Relaxed crystal structures

Pd3P (Pnma), relaxed in PBE:
{"group": "Pnma", "cell": {"a": 6.014, "b": 7.556, "c": 5.265}, "sites": [["Pd", "4c", 0.0271, 0.25, 0.1331], ["Pd", "8d", 0.174, 0.0636, 0.6646], ["P", "4c", 0.381, 0.25, 0.9575]]}

Pd3Si (Pnma), relaxed in PBE:
{"group": "Pnma", "cell": {"a": 5.878, "b": 7.619, "c": 5.308}, "sites": [["Pd", "4c", 0.0066, 0.25, 0.0992], ["Pd", "8d", 0.1784, 0.0525, 0.6757], ["Si", "4c", 0.3928, 0.25, 0.967]]}

Pt3Si (Pnma), relaxed in PBE:
{"group": "Pnma", "cell": {"a": 5.603, "b": 7.707, "c": 5.624}, "sites": [["Pt", "4c", 0.0145, 0.25, 0.0564], ["Pt", "8d", 0.1804, 0.0388, 0.683], ["Si", "4c", 0.4399, 0.25, 1.0192]]}

YPd2Si (Pnma), relaxed in PBE:
{"group": "Pnma", "cell": {"a": 7.355, "b": 6.999, "c": 5.528}, "sites": [["Y", "4c", 0.0284, 0.25, 0.1397], ["Pd", "8d", 0.1772, 0.0523, 0.5953], ["Si", "4c", 0.3779, 0.25, 0.8595]]}

ScRh2Si (Pnma), relaxed in PBE:
{"group": "Pnma", "cell": {"a": 6.543, "b": 7.024, "c": 5.394}, "sites": [["Sc", "4c", 0.0014, 0.25, 0.1105], ["Rh", "8d", 0.178, 0.0449, 0.6328], ["Si", "4c", 0.3855, 0.25, 0.8951]]}

ScRh2P (Pnma), relaxed in PBE:
{"group": "Pnma", "cell": {"a": 6.656, "b": 6.919, "c": 5.24}, "sites": [["Sc", "4c", 0.007, 0.25, 0.1091], ["Rh", "8d", 0.1773, 0.0498, 0.6212], ["P", "4c", 0.3804, 0.25, 0.896]]}

ScNi2P (Pnma), relaxed in PBE:
{"group": "Pnma", "cell": {"a": 6.823, "b": 6.308, "c": 4.927}, "sites": [["Sc", "4c", 0.0369, 0.25, 0.1309], ["Ni", "8d", 0.1776, 0.0524, 0.5956], ["P", "4c", 0.3829, 0.25, 0.8609]]}

ScPt2Be (Pnma), relaxed in PBE:
{"group": "Pnma", "cell": {"a": 6.538, "b": 6.956, "c": 5.217}, "sites": [["Sc", "4c", 0.0172, 0.25, 0.1118], ["Pt", "8d", 0.1798, 0.0478, 0.6259], ["Be", "4c", 0.3867, 0.25, 0.8884]]}

Rh2TiSi (Pnma), relaxed in PBE:
{"group": "Pnma", "cell": {"a": 6.316, "b": 7.035, "c": 5.23}, "sites": [["Ti", "4c", 0.0025, 0.25, 0.0996], ["Rh", "8d", 0.1878, 0.0455, 0.6302], ["Si", "4c", 0.3895, 0.25, 0.906]]}
